Relaxed structures: P21/m HfTe3(001) on R-3m CdCl2(0001)

6 cells of HfTe3(001) on 11 of CdCl2(0001), with [1-20] along [41-50]; the film is strained by +3.4% and −2.4% in the plane and −0.2% along its normal. The learned potential PET-MAD placed the film on the substrate, for up to three pairs of terminations. DFT then relaxed up to 6 Å on each side of the interface, with the rest of the substrate held and the rest of the film rigid, and the same atoms of each slab alone.

The interface (44 Cd, 88 Cl, 24 Hf and 72 Te atoms), relaxed in r2SCAN+rVV10:
228
Lattice="-1.9201 9.977 0 -13.4405 -3.3256 0 0 0 53.76" pbc="T T F"
Cl -11.523 -2.219 6.576
Cl -13.443 1.107 6.576
Cl -9.603 1.106 6.576
Cl -5.763 1.107 6.576
Cl -1.923 1.107 6.576
Cl -11.523 4.432 6.576
Cl -7.683 4.432 6.576
Cl -3.843 4.432 6.576
Cl -9.603 7.758 6.576
Cl -5.763 7.758 6.576
Cl -1.923 7.758 6.576
Cd -11.522 -0.001 8.019
Cd -7.682 -0.001 8.019
Cd -3.842 -0.001 8.019
Cd -0.002 -0.001 8.019
Cd -13.443 3.325 8.019
Cd -9.602 3.325 8.019
Cd -5.762 3.325 8.019
Cd -1.922 3.325 8.019
Cd -11.522 6.651 8.019
Cd -7.682 6.651 8.019
Cd -3.842 6.651 8.019
Cl -13.443 -1.109 9.455
Cl -9.603 -1.109 9.455
Cl -5.763 -1.109 9.455
Cl -11.523 2.217 9.455
Cl -7.683 2.217 9.455
Cl -3.843 2.217 9.455
Cl -13.443 5.542 9.455
Cl -9.603 5.542 9.455
Cl -5.763 5.542 9.455
Cl -1.923 5.542 9.455
Cl -3.843 8.868 9.455
Cl -11.52 0 12.416
Cl -7.68 0 12.416
Cl -3.84 0 12.416
Cl 0 0 12.416
Cl -13.441 3.326 12.416
Cl -9.6 3.326 12.416
Cl -5.76 3.326 12.416
Cl -1.92 3.326 12.416
Cl -11.52 6.651 12.416
Cl -7.68 6.651 12.416
Cl -3.84 6.651 12.416
Cd -13.44 -1.109 13.856
Cd -9.6 -1.109 13.856
Cd -5.76 -1.109 13.856
Cd -11.52 2.217 13.856
Cd -7.68 2.217 13.856
Cd -3.84 2.217 13.856
Cd -13.441 5.543 13.856
Cd -9.6 5.543 13.856
Cd -5.76 5.543 13.856
Cd -1.92 5.543 13.856
Cd -3.84 8.868 13.856
Cl -11.52 -2.217 15.295
Cl -13.441 1.109 15.295
Cl -9.6 1.109 15.295
Cl -5.76 1.109 15.295
Cl -1.92 1.109 15.295
Cl -11.52 4.434 15.295
Cl -7.68 4.434 15.295
Cl -3.84 4.434 15.295
Cl -9.6 7.76 15.295
Cl -5.76 7.76 15.295
Cl -1.92 7.76 15.295
Cl -13.44 -1.109 18.208
Cl -9.6 -1.109 18.208
Cl -5.76 -1.109 18.208
Cl -11.52 2.217 18.208
Cl -7.68 2.217 18.208
Cl -3.84 2.217 18.208
Cl -13.441 5.543 18.208
Cl -9.6 5.543 18.208
Cl -5.76 5.543 18.208
Cl -1.92 5.543 18.208
Cl -3.84 8.868 18.208
Cd -11.52 -2.217 19.648
Cd -13.441 1.109 19.648
Cd -9.6 1.109 19.648
Cd -5.76 1.109 19.648
Cd -1.92 1.109 19.648
Cd -11.52 4.434 19.648
Cd -7.68 4.434 19.648
Cd -3.84 4.434 19.648
Cd -9.6 7.76 19.648
Cd -5.76 7.76 19.648
Cd -1.92 7.76 19.648
Cl -11.52 0 21.087
Cl -7.68 0 21.087
Cl -3.84 0 21.087
Cl 0 0 21.087
Cl -13.441 3.326 21.087
Cl -9.6 3.326 21.087
Cl -5.76 3.326 21.087
Cl -1.92 3.326 21.087
Cl -11.52 6.651 21.087
Cl -7.68 6.651 21.087
Cl -3.84 6.651 21.087
Cl -11.525 -2.221 23.968
Cl -13.465 1.1 23.974
Cl -9.564 1.126 24.017
Cl -1.964 1.092 24.046
Cl -11.497 4.447 23.984
Cl -1.962 7.747 24.006
Cl -5.755 1.118 24.114
Cl -3.869 4.433 24.085
Cl -7.653 4.46 24.095
Cl -9.565 7.781 24.065
Cl -5.777 7.764 24.113
Cd -11.524 0.009 25.374
Cd -13.441 3.333 25.379
Cd -11.524 6.666 25.416
Cd -1.926 9.97 25.417
Cd -7.689 0.014 25.52
Cd -9.6 3.347 25.46
Cd -1.923 3.318 25.46
Cd -3.84 6.645 25.523
Cd -3.844 -0.009 25.56
Cd -5.762 3.327 25.567
Cd -7.684 6.661 25.568
Cl -13.42 -1.12 26.835
Cl -11.54 2.224 26.82
Cl -13.439 5.538 26.823
Cl -9.657 -1.101 26.865
Cl -1.868 5.538 26.879
Cl -9.647 5.562 26.92
Cl -3.801 8.859 26.94
Cl -5.79 -1.092 26.99
Cl -7.721 2.242 26.953
Cl -3.812 2.214 26.963
Cl -5.746 5.55 26.991
Te -1.997 0.69 30.448
Te -8.703 -0.984 30.489
Te -13.516 -0.572 30.513
Te -6.77 1.07 30.488
Te -11.587 1.781 30.501
Te -4.886 3.462 30.463
Te -9.661 3.841 30.466
Te -14.471 4.558 30.451
Te -2.957 5.519 30.502
Te -7.757 6.228 30.456
Te -12.549 6.626 30.468
Te -5.82 8.281 30.476
Hf -13.038 -3.005 32.117
Hf -6.305 -1.342 32.128
Hf -9.181 1.434 32.132
Hf -2.486 3.093 32.129
Hf -12.07 4.207 32.118
Hf -5.362 5.868 32.126
Te -11.112 -0.786 33.298
Te -4.392 0.878 33.296
Te -13.995 1.989 33.298
Te -7.272 3.651 33.295
Te -10.151 6.42 33.294
Te -3.434 8.085 33.295
Te -7.752 0.039 34.298
Te -1.039 1.701 34.292
Te -10.635 2.817 34.293
Te -3.921 4.477 34.297
Te -13.517 5.584 34.287
Te -6.796 7.246 34.298
Hf -9.674 -2.173 35.46
Hf -2.954 -0.51 35.46
Hf -12.555 0.598 35.46
Hf -5.834 2.261 35.46
Hf -8.714 5.032 35.46
Hf -1.994 6.695 35.46
Te -12.082 -1.823 37.09
Te -5.362 -0.16 37.09
Te -10.163 0.225 37.144
Te -3.443 1.888 37.144
Te -8.242 2.612 37.09
Te -13.043 2.996 37.144
Te -1.521 4.274 37.09
Te -6.323 4.659 37.144
Te -11.122 5.383 37.09
Te -4.401 7.046 37.09
Te -9.203 7.43 37.144
Te -2.483 9.093 37.144
Te -7.78 0.085 40.49
Te -1.06 1.747 40.49
Te -10.66 2.856 40.49
Te -3.94 4.519 40.49
Te -13.54 5.627 40.49
Te -6.82 7.29 40.49
Te -9.719 -2.293 40.553
Te -2.999 -0.63 40.553
Te -12.599 0.478 40.553
Te -5.879 2.141 40.553
Te -8.759 4.912 40.553
Te -2.039 6.575 40.553
Hf -12.126 -1.945 42.181
Hf -5.406 -0.282 42.181
Hf -8.286 2.489 42.181
Hf -1.566 4.152 42.181
Hf -11.166 5.261 42.181
Hf -4.446 6.924 42.181
Te -10.198 0.271 43.34
Te -3.477 1.934 43.34
Te -13.078 3.043 43.34
Te -6.357 4.705 43.34
Te -9.238 7.477 43.34
Te -2.517 9.14 43.34
Te -13.566 -0.563 44.344
Te -6.846 1.1 44.344
Te -9.726 3.872 44.344
Te -3.005 5.534 44.344
Te -12.606 6.643 44.344
Te -5.885 8.306 44.344
Hf -8.757 -1.111 45.514
Hf -2.036 0.551 45.514
Hf -11.637 1.66 45.514
Hf -4.916 3.323 45.514
Hf -14.517 4.431 45.514
Hf -7.796 6.094 45.514
Te -11.162 -0.775 47.148
Te -4.442 0.888 47.148
Te -14.042 1.997 47.148
Te -7.322 3.66 47.148
Te -10.202 6.431 47.148
Te -3.482 8.094 47.148
Te -13.086 -3.127 47.179
Te -6.366 -1.464 47.179
Te -9.246 1.307 47.179
Te -2.526 2.97 47.179
Te -12.126 4.078 47.179
Te -5.406 5.741 47.179

The strained slab of P21/m HfTe3(001) alone (24 Hf and 72 Te atoms), relaxed in r2SCAN+rVV10:
96
Lattice="-1.9201 9.977 0 -13.4405 -3.3256 0 0 0 30.24" pbc="T T F"
Te -8.707 -0.997 6.761
Te -13.517 -0.571 6.79
Te -1.985 0.666 6.762
Te -6.796 1.092 6.79
Te -11.586 1.775 6.762
Te -4.867 3.437 6.761
Te -9.677 3.863 6.789
Te -14.466 4.545 6.762
Te -2.956 5.526 6.79
Te -7.746 6.209 6.761
Te -12.557 6.635 6.788
Te -5.836 8.297 6.79
Hf -13.035 -3.009 8.425
Hf -6.317 -1.345 8.423
Hf -9.196 1.426 8.423
Hf -2.477 3.089 8.422
Hf -12.076 4.199 8.423
Hf -5.357 5.86 8.422
Te -11.108 -0.779 9.595
Te -4.388 0.884 9.594
Te -13.988 1.992 9.595
Te -7.269 3.655 9.595
Te -10.149 6.426 9.595
Te -3.429 8.088 9.595
Te -7.755 0.044 10.596
Te -1.035 1.708 10.596
Te -10.635 2.816 10.595
Te -3.914 4.478 10.596
Te -13.516 5.588 10.596
Te -6.795 7.25 10.596
Hf -9.672 -2.168 11.76
Hf -2.951 -0.505 11.76
Hf -12.552 0.603 11.76
Hf -5.832 2.266 11.76
Hf -8.712 5.038 11.76
Hf -1.992 6.7 11.76
Te -12.079 -1.817 13.39
Te -5.359 -0.155 13.39
Te -10.161 0.23 13.444
Te -3.44 1.893 13.444
Te -8.239 2.617 13.39
Te -13.041 3.001 13.444
Te -1.519 4.28 13.39
Te -6.32 4.664 13.444
Te -11.119 5.388 13.39
Te -4.399 7.051 13.39
Te -9.2 7.436 13.444
Te -2.48 9.098 13.444
Te -7.777 0.09 16.79
Te -1.057 1.753 16.79
Te -10.658 2.861 16.79
Te -3.937 4.524 16.79
Te -13.538 5.633 16.79
Te -6.818 7.295 16.79
Te -9.716 -2.288 16.853
Te -2.996 -0.625 16.853
Te -12.597 0.483 16.853
Te -5.876 2.146 16.853
Te -8.756 4.918 16.853
Te -2.036 6.58 16.853
Hf -12.123 -1.94 18.481
Hf -5.403 -0.277 18.481
Hf -8.283 2.495 18.481
Hf -1.563 4.157 18.481
Hf -11.163 5.266 18.481
Hf -4.443 6.929 18.481
Te -10.195 0.277 19.64
Te -3.475 1.939 19.64
Te -13.075 3.048 19.64
Te -6.355 4.711 19.64
Te -9.235 7.482 19.64
Te -2.515 9.145 19.64
Te -13.563 -0.557 20.644
Te -6.843 1.105 20.644
Te -9.723 3.877 20.644
Te -3.003 5.54 20.644
Te -12.603 6.648 20.644
Te -5.883 8.311 20.644
Hf -8.754 -1.106 21.814
Hf -2.034 0.557 21.814
Hf -11.634 1.665 21.814
Hf -4.914 3.328 21.814
Hf -14.514 4.437 21.814
Hf -7.794 6.099 21.814
Te -11.159 -0.769 23.448
Te -4.439 0.893 23.448
Te -14.039 2.002 23.448
Te -7.319 3.665 23.448
Te -10.199 6.436 23.448
Te -3.479 8.099 23.448
Te -13.084 -3.122 23.479
Te -6.363 -1.459 23.479
Te -9.243 1.312 23.479
Te -2.523 2.975 23.479
Te -12.123 4.084 23.479
Te -5.403 5.746 23.479
